Relaxed structures: R-3m PtCoO2(0001) on R-3m Y2C(10-14)

15 cells of PtCoO2(0001) on 4 of Y2C(10-14), with [25-70] along [4-40-1]; the film is strained by +2.6% and +1.0% in the plane and −0.5% along its normal. The learned potential PET-MAD placed the film on the substrate, for up to three pairs of terminations. DFT then relaxed up to 6 Å on each side of the interface, with the rest of the substrate held and the rest of the film rigid, and the same atoms of each slab alone.

The interface (20 C, 30 Co, 60 O, 30 Pt and 40 Y atoms), relaxed in r2SCAN+rVV10:
180
Lattice="7.2204 7.3896 0 -7.2204 7.3896 0 0 0 35.84" pbc="T T F"
Y -5.42 6.113 6.712
Y -1.809 6.113 6.712
Y 1.801 6.113 6.712
Y 5.411 6.113 6.712
Y -1.805 1.993 6.939
Y 1.805 1.993 6.939
Y -1.805 9.383 6.939
Y 1.805 9.383 6.939
C -0.004 0.276 6.958
C -3.615 7.666 6.958
C -0.004 7.666 6.958
C 3.606 7.666 6.958
Y 0 0.418 9.354
C -1.808 2.117 9.372
C 1.802 2.117 9.372
Y -3.61 7.807 9.354
Y 0 7.807 9.354
Y 3.61 7.807 9.354
C -1.808 9.506 9.372
C 1.802 9.506 9.372
Y -3.611 3.819 9.457
Y -0.001 3.819 9.457
Y 3.61 3.819 9.457
Y -0.001 11.209 9.457
Y -1.805 2.161 11.853
Y 1.805 2.161 11.853
Y -1.805 9.55 11.853
Y 1.805 9.55 11.853
C -3.61 3.862 11.953
C 0 3.862 11.953
C 3.61 3.862 11.953
C 0 11.252 11.953
Y -5.415 5.563 12.052
Y -1.805 5.563 12.052
Y 1.805 5.563 12.052
Y 5.415 5.563 12.052
Y 0.001 3.921 14.42
Y 3.622 3.936 14.406
Y -3.64 3.968 14.405
C -5.427 5.754 14.447
C -1.834 5.55 14.496
C 1.825 5.53 14.493
C 5.44 5.699 14.476
Y 0.011 11.342 14.476
Y 0.005 14.729 14.515
Y -0.011 7.253 14.735
Y 3.596 7.293 14.705
Y -3.59 7.374 14.727
C 0.016 7.278 17.012
C -3.549 7.424 17.036
C 3.614 7.371 17.015
Y 5.388 5.637 17.087
Y -5.397 5.756 17.053
Y -1.873 5.676 17.16
Y 1.797 5.666 17.229
Y 1.868 8.96 17.224
Y 5.362 9.086 17.218
Pt 0.138 11.071 17.272
Y -1.687 8.975 17.452
Y -5.226 9.146 17.519
C -0.019 0.184 17.931
Pt 0.019 7.175 19.122
Pt 1.503 3.937 19.246
Pt -4.101 4.879 19.192
Pt 3.96 5.004 19.242
Pt -3.223 7.308 19.186
Pt 3.168 7.448 19.196
Pt -1.063 4.429 19.317
Pt 4.169 9.957 19.327
Pt -0.122 1.886 19.381
Pt -5.948 7.05 19.444
Pt 5.879 7.016 19.441
Pt -3.535 9.893 19.529
Pt 1.422 10.282 19.486
Pt -1.123 10.756 19.516
O 0 7.18 21.298
O -1.441 4.72 21.443
O 1.441 4.681 21.445
O -2.918 7.182 21.351
O 2.905 7.211 21.355
O -1.419 9.704 21.438
O -0.022 2.249 21.458
O -4.323 4.723 21.476
O 4.31 4.73 21.507
O -5.746 7.121 21.485
O 5.732 7.12 21.492
O -4.345 9.623 21.482
O 4.342 9.635 21.479
O 1.457 9.659 21.453
O -0.008 12.091 21.486
Co -1.438 6.374 22.323
Co 1.432 6.365 22.315
Co 0.001 8.826 22.343
Co -2.884 3.906 22.398
Co -0.002 3.907 22.39
Co 2.867 3.901 22.413
Co -4.311 6.348 22.399
Co 4.302 6.355 22.41
Co -5.781 8.809 22.396
Co -2.89 8.825 22.374
Co 2.893 8.823 22.379
Co 5.763 8.82 22.408
Co -1.442 11.299 22.432
Co 1.442 11.296 22.409
Co -0.007 13.719 22.412
O -0.004 0.61 23.34
O -1.444 3.079 23.341
O 1.427 3.069 23.341
O -2.857 5.564 23.328
O 0 5.571 23.308
O 2.846 5.561 23.331
O -4.321 8.008 23.335
O -1.436 8.011 23.299
O 1.432 7.999 23.304
O 4.316 8.012 23.342
O -2.896 10.46 23.347
O 0.003 10.453 23.343
O 2.894 10.469 23.343
O -1.464 12.943 23.36
O 1.453 12.933 23.352
Pt -0.004 0.619 25.333
Pt -1.448 3.082 25.333
Pt 1.44 3.082 25.333
Pt -2.892 5.545 25.333
Pt -0.004 5.545 25.333
Pt 2.884 5.545 25.333
Pt -4.336 8.008 25.333
Pt -1.448 8.008 25.333
Pt 1.44 8.008 25.333
Pt 4.329 8.008 25.333
Pt -2.892 10.472 25.333
Pt -0.004 10.472 25.333
Pt 2.884 10.472 25.333
Pt -1.448 12.935 25.333
Pt 1.44 12.935 25.333
O -0.003 0.616 27.304
O -1.448 3.08 27.304
O 1.441 3.08 27.304
O -2.892 5.543 27.304
O -0.004 5.543 27.304
O 2.885 5.543 27.304
O -4.336 8.006 27.304
O -1.448 8.006 27.304
O 1.441 8.006 27.304
O 4.329 8.006 27.304
O -2.892 10.469 27.304
O -0.004 10.469 27.304
O 2.885 10.469 27.304
O -1.448 12.932 27.304
O 1.441 12.932 27.304
Co -0.003 2.264 28.282
Co -4.336 4.727 28.282
Co -1.447 4.727 28.282
Co 1.441 4.727 28.282
Co 4.329 4.727 28.282
Co -5.78 7.191 28.282
Co -2.892 7.191 28.282
Co -0.003 7.191 28.282
Co 2.885 7.191 28.282
Co 5.773 7.191 28.282
Co -4.336 9.654 28.282
Co -1.447 9.654 28.282
Co 1.441 9.654 28.282
Co 4.329 9.654 28.282
Co -0.003 12.117 28.282
O -2.891 3.91 29.132
O -0.003 3.91 29.132
O 2.885 3.91 29.132
O -4.335 6.373 29.132
O -1.447 6.373 29.132
O 1.441 6.373 29.132
O 4.329 6.373 29.132
O -5.779 8.836 29.132
O -2.891 8.836 29.132
O -0.003 8.836 29.132
O 2.885 8.836 29.132
O 5.773 8.836 29.132
O -1.447 11.299 29.132
O 1.441 11.299 29.132
O -0.003 13.762 29.132

The strained slab of R-3m PtCoO2(0001) alone (30 Co, 60 O and 30 Pt atoms), relaxed in r2SCAN+rVV10:
120
Lattice="7.2204 7.3896 0 -7.2204 7.3896 0 0 0 23.04" pbc="T T F"
Pt -0.002 2.358 6.677
Pt -4.334 4.821 6.677
Pt -1.446 4.821 6.677
Pt 1.442 4.821 6.677
Pt 4.33 4.821 6.677
Pt -5.778 7.284 6.677
Pt -2.89 7.284 6.677
Pt -0.002 7.284 6.677
Pt 2.886 7.284 6.677
Pt 5.775 7.284 6.677
Pt -4.334 9.747 6.677
Pt -1.446 9.747 6.677
Pt 1.442 9.747 6.677
Pt 4.33 9.747 6.677
Pt -0.002 12.21 6.677
O -0.002 2.364 8.698
O -4.334 4.827 8.699
O -1.446 4.827 8.698
O 1.442 4.827 8.699
O 4.33 4.827 8.698
O -5.778 7.29 8.698
O -2.89 7.29 8.698
O -0.002 7.29 8.698
O 2.886 7.29 8.698
O 5.775 7.29 8.698
O -4.334 9.753 8.699
O -1.446 9.753 8.699
O 1.442 9.753 8.698
O 4.33 9.753 8.699
O -0.002 12.216 8.698
Co -1.446 1.549 9.643
Co 1.442 1.549 9.643
Co -2.89 4.012 9.643
Co -0.002 4.012 9.643
Co 2.886 4.012 9.643
Co -4.334 6.475 9.643
Co -1.446 6.475 9.643
Co 1.442 6.475 9.643
Co 4.33 6.475 9.643
Co -2.89 8.938 9.643
Co -0.002 8.938 9.643
Co 2.886 8.938 9.643
Co -1.446 11.402 9.643
Co 1.442 11.402 9.643
Co -0.002 13.865 9.643
O -0.002 0.734 10.594
O -1.446 3.197 10.594
O 1.442 3.197 10.594
O -2.89 5.661 10.594
O -0.002 5.661 10.594
O 2.886 5.661 10.594
O -4.334 8.124 10.594
O -1.446 8.124 10.594
O 1.442 8.124 10.594
O 4.33 8.124 10.594
O -2.89 10.587 10.594
O -0.002 10.587 10.594
O 2.886 10.587 10.594
O -1.446 13.05 10.594
O 1.442 13.05 10.594
Pt -0.002 0.732 12.594
Pt -1.446 3.195 12.594
Pt 1.442 3.195 12.594
Pt -2.89 5.658 12.594
Pt -0.002 5.658 12.594
Pt 2.886 5.658 12.594
Pt -4.334 8.121 12.594
Pt -1.446 8.121 12.594
Pt 1.442 8.121 12.594
Pt 4.33 8.121 12.594
Pt -2.89 10.585 12.594
Pt -0.002 10.584 12.594
Pt 2.886 10.585 12.594
Pt -1.446 13.048 12.594
Pt 1.442 13.048 12.594
O -0.002 0.729 14.566
O -1.446 3.193 14.566
O 1.442 3.193 14.566
O -2.89 5.656 14.566
O -0.002 5.656 14.566
O 2.886 5.656 14.566
O -4.334 8.119 14.566
O -1.446 8.119 14.566
O 1.442 8.119 14.566
O 4.33 8.119 14.566
O -2.89 10.582 14.566
O -0.002 10.582 14.566
O 2.886 10.582 14.566
O -1.446 13.045 14.566
O 1.442 13.045 14.566
Co -0.002 2.377 15.543
Co -4.334 4.84 15.543
Co -1.446 4.84 15.543
Co 1.443 4.84 15.543
Co 4.331 4.84 15.543
Co -5.778 7.304 15.543
Co -2.89 7.304 15.543
Co -0.002 7.304 15.543
Co 2.887 7.304 15.543
Co 5.775 7.304 15.543
Co -4.334 9.767 15.543
Co -1.446 9.767 15.543
Co 1.442 9.767 15.543
Co 4.331 9.767 15.543
Co -0.002 12.23 15.543
O -1.446 1.559 16.393
O 1.443 1.56 16.393
O -2.89 4.023 16.393
O -0.001 4.023 16.393
O 2.887 4.023 16.393
O -4.334 6.486 16.393
O -1.446 6.486 16.393
O 1.443 6.486 16.393
O 4.331 6.486 16.393
O -2.889 8.949 16.393
O -0.001 8.949 16.393
O 2.887 8.949 16.393
O -1.445 11.412 16.393
O 1.443 11.412 16.393
O -0.001 13.876 16.393

The interface (20 C, 30 Co, 60 O, 30 Pt and 40 Y atoms), relaxed in r2SCAN+rVV10:
180
Lattice="7.2204 7.3896 0 -7.2204 7.3896 0 0 0 35.84" pbc="T T F"
Y -5.42 6.113 6.763
Y -1.809 6.113 6.763
Y 1.801 6.113 6.763
Y 5.411 6.113 6.763
C -0.004 0.276 7.009
Y -1.805 1.993 6.991
Y 1.805 1.993 6.991
C -3.615 7.666 7.009
C -0.004 7.666 7.009
C 3.606 7.666 7.009
Y -1.805 9.383 6.991
Y 1.805 9.383 6.991
Y 0 0.418 9.405
C -1.808 2.117 9.423
C 1.802 2.117 9.423
Y -3.61 7.807 9.405
Y 0 7.807 9.405
Y 3.61 7.807 9.405
C -1.808 9.506 9.423
C 1.802 9.506 9.423
Y -3.611 3.819 9.508
Y -0.001 3.819 9.508
Y 3.61 3.819 9.508
Y -0.001 11.209 9.508
Y -1.805 2.161 11.904
Y 1.805 2.161 11.904
Y -1.805 9.55 11.904
Y 1.805 9.55 11.904
C -3.61 3.862 12.004
C 0 3.862 12.004
C 3.61 3.862 12.004
C 0 11.252 12.004
Y -5.415 5.563 12.104
Y -1.805 5.563 12.104
Y 1.805 5.563 12.104
Y 5.415 5.563 12.104
Y -3.601 3.979 14.503
Y -0.013 3.976 14.501
Y 3.594 3.971 14.496
C -5.383 5.585 14.502
C -1.807 5.582 14.508
C 1.768 5.585 14.5
C 5.416 5.602 14.482
Y 0.015 11.36 14.495
Y -3.589 7.336 14.606
Y -0.027 7.335 14.605
Y 3.589 7.328 14.618
Y 0.02 14.719 14.617
C -3.567 7.719 16.803
C -0.06 7.708 16.804
C 3.533 7.338 16.852
C -7.154 7.369 16.851
Y 5.418 5.76 17.101
Y -5.293 5.981 17.349
Y 1.673 5.954 17.324
Y -1.815 6.17 17.505
Y 1.78 9.04 17.517
Y -5.399 9.068 17.507
Y -1.813 9.272 17.493
Y 5.404 8.752 17.758
O -3.315 5.409 19.185
O -0.351 5.407 19.192
O -3.27 10.243 19.232
O -0.4 10.245 19.237
O -1.834 2.946 19.306
O 1.059 2.906 19.28
O 2.525 5.376 19.299
O -4.823 7.813 19.309
O -1.83 7.797 19.275
O 1.155 7.818 19.317
O 2.493 10.299 19.282
O -1.835 12.769 19.302
O 1.025 12.767 19.297
O -0.456 0.517 19.409
O 4.004 7.914 19.406
Co -1.834 4.596 20.238
Co -0.395 2.141 20.331
Co 3.951 4.535 20.251
Co 1.07 4.569 20.252
Co -6.212 7.027 20.312
Co -3.308 7.028 20.254
Co -0.358 7.028 20.257
Co 2.543 7.028 20.313
Co -4.728 9.482 20.295
Co -1.834 9.463 20.295
Co 1.06 9.485 20.297
Co 3.947 9.533 20.332
Co -0.4 11.926 20.252
Co 2.482 11.961 20.252
Co 5.384 7.031 20.354
O 1.044 1.302 21.245
O 2.504 3.743 21.206
O -3.276 3.819 21.211
O -0.393 3.816 21.211
O -4.741 6.209 21.206
O -1.834 6.231 21.183
O 1.074 6.207 21.208
O 3.951 6.163 21.237
O -3.289 8.658 21.222
O -0.38 8.66 21.223
O 2.508 8.694 21.246
O -1.835 11.107 21.201
O 1.048 11.137 21.207
O -0.401 13.554 21.237
O 5.385 8.714 21.27
Pt 1.048 1.296 23.222
Pt 2.498 3.746 23.206
Pt -3.276 3.788 23.207
Pt -0.393 3.786 23.207
Pt -4.731 6.215 23.205
Pt -1.834 6.225 23.196
Pt 1.063 6.214 23.206
Pt 3.946 6.191 23.218
Pt -3.284 8.668 23.212
Pt -0.384 8.668 23.212
Pt 2.504 8.686 23.222
Pt 5.386 8.697 23.232
Pt -1.835 11.122 23.205
Pt 1.054 11.138 23.206
Pt -0.395 13.582 23.218
O 1.054 1.29 25.2
O -3.278 3.753 25.2
O -0.39 3.753 25.2
O 2.498 3.753 25.2
O -4.723 6.216 25.2
O -1.834 6.216 25.2
O 1.054 6.216 25.2
O 3.942 6.216 25.2
O -3.278 8.679 25.2
O -0.39 8.679 25.2
O 2.498 8.679 25.2
O 5.386 8.679 25.2
O -1.834 11.143 25.2
O 1.054 11.143 25.2
O -0.39 13.606 25.2
Co -0.39 0.476 26.142
Co -1.834 2.939 26.142
Co 1.054 2.939 26.142
Co -3.278 5.402 26.142
Co -0.39 5.402 26.142
Co 2.498 5.402 26.142
Co -4.722 7.865 26.142
Co -1.834 7.865 26.142
Co 1.054 7.865 26.142
Co 3.942 7.865 26.142
Co -3.278 10.329 26.142
Co -0.39 10.328 26.142
Co 2.498 10.329 26.142
Co -1.834 12.792 26.142
Co 1.054 12.792 26.142
O -0.391 2.123 27.061
O -1.835 4.587 27.061
O 1.053 4.587 27.061
O 3.942 4.587 27.061
O -6.167 7.05 27.061
O -3.279 7.05 27.061
O -0.391 7.05 27.061
O 2.497 7.05 27.061
O 5.386 7.05 27.061
O -4.723 9.513 27.061
O -1.835 9.513 27.061
O 1.053 9.513 27.061
O 3.941 9.513 27.061
O -0.391 11.976 27.061
O 2.497 11.976 27.061
Pt -0.39 2.099 29.138
Pt -1.834 4.562 29.138
Pt 1.054 4.562 29.138
Pt 3.942 4.562 29.138
Pt -6.166 7.025 29.138
Pt -3.278 7.025 29.138
Pt -0.39 7.025 29.138
Pt 2.498 7.025 29.138
Pt 5.387 7.025 29.138
Pt -4.722 9.489 29.138
Pt -1.834 9.489 29.138
Pt 1.054 9.489 29.138
Pt 3.942 9.489 29.138
Pt -0.39 11.952 29.138
Pt 2.498 11.952 29.138

The strained slab of R-3m PtCoO2(0001) alone (30 Co, 60 O and 30 Pt atoms), relaxed in r2SCAN+rVV10:
120
Lattice="7.2204 7.3896 0 -7.2204 7.3896 0 0 0 23.04" pbc="T T F"
O -0.391 0.494 6.632
O -1.835 2.957 6.632
O 1.053 2.957 6.632
O -3.279 5.42 6.632
O -0.391 5.421 6.632
O 2.497 5.42 6.633
O -4.723 7.884 6.633
O -1.835 7.884 6.632
O 1.053 7.884 6.633
O 3.942 7.884 6.633
O -3.279 10.347 6.632
O -0.391 10.347 6.633
O 2.498 10.347 6.632
O -1.835 12.81 6.633
O 1.053 12.81 6.632
Co -0.391 2.14 7.496
Co -1.835 4.603 7.496
Co 1.053 4.603 7.496
Co 3.942 4.603 7.496
Co -6.167 7.066 7.496
Co -3.279 7.066 7.496
Co -0.391 7.067 7.496
Co 2.497 7.067 7.496
Co 5.386 7.066 7.496
Co -4.723 9.53 7.496
Co -1.835 9.53 7.496
Co 1.053 9.53 7.496
Co 3.942 9.53 7.496
Co -0.391 11.993 7.496
Co 2.498 11.993 7.496
O 1.053 1.326 8.476
O -3.279 3.789 8.476
O -0.391 3.789 8.476
O 2.497 3.789 8.476
O -4.723 6.252 8.476
O -1.835 6.252 8.476
O 1.053 6.252 8.476
O 3.941 6.252 8.476
O -3.279 8.715 8.476
O -0.391 8.716 8.476
O 2.497 8.715 8.476
O 5.385 8.715 8.476
O -1.835 11.178 8.476
O 1.053 11.179 8.476
O -0.391 13.642 8.476
Pt 1.053 1.323 10.453
Pt -3.279 3.786 10.453
Pt -0.391 3.786 10.453
Pt 2.497 3.786 10.453
Pt -4.723 6.249 10.453
Pt -1.835 6.249 10.453
Pt 1.053 6.249 10.453
Pt 3.941 6.249 10.453
Pt -3.279 8.713 10.453
Pt -0.391 8.712 10.453
Pt 2.497 8.713 10.453
Pt 5.385 8.713 10.453
Pt -1.835 11.176 10.453
Pt 1.053 11.176 10.453
Pt -0.391 13.639 10.453
O 1.052 1.321 12.454
O -3.28 3.784 12.454
O -0.392 3.784 12.454
O 2.497 3.784 12.454
O -4.724 6.247 12.454
O -1.836 6.247 12.454
O 1.052 6.247 12.454
O 3.941 6.247 12.454
O -3.28 8.711 12.454
O -0.392 8.711 12.454
O 2.497 8.711 12.454
O 5.385 8.711 12.454
O -1.836 11.174 12.454
O 1.052 11.174 12.454
O -0.392 13.637 12.454
Co -0.391 0.507 13.397
Co -1.835 2.97 13.397
Co 1.053 2.97 13.397
Co -3.28 5.434 13.397
Co -0.391 5.434 13.397
Co 2.497 5.433 13.397
Co -4.724 7.897 13.397
Co -1.835 7.897 13.397
Co 1.053 7.897 13.397
Co 3.941 7.897 13.397
Co -3.28 10.36 13.397
Co -0.391 10.36 13.397
Co 2.497 10.36 13.397
Co -1.835 12.823 13.397
Co 1.053 12.823 13.397
O -0.392 2.155 14.316
O -1.836 4.618 14.316
O 1.052 4.618 14.316
O 3.94 4.618 14.316
O -6.168 7.081 14.316
O -3.28 7.081 14.316
O -0.392 7.081 14.316
O 2.496 7.081 14.316
O 5.384 7.081 14.316
O -4.724 9.544 14.316
O -1.836 9.544 14.316
O 1.052 9.544 14.316
O 3.94 9.544 14.316
O -0.392 12.008 14.316
O 2.496 12.008 14.316
Pt -0.391 2.13 16.392
Pt -1.835 4.594 16.392
Pt 1.053 4.594 16.392
Pt 3.941 4.594 16.392
Pt -6.168 7.057 16.392
Pt -3.279 7.057 16.392
Pt -0.391 7.057 16.392
Pt 2.497 7.057 16.392
Pt 5.385 7.057 16.392
Pt -4.723 9.52 16.392
Pt -1.835 9.52 16.392
Pt 1.053 9.52 16.392
Pt 3.941 9.52 16.392
Pt -0.391 11.983 16.392
Pt 2.497 11.983 16.392
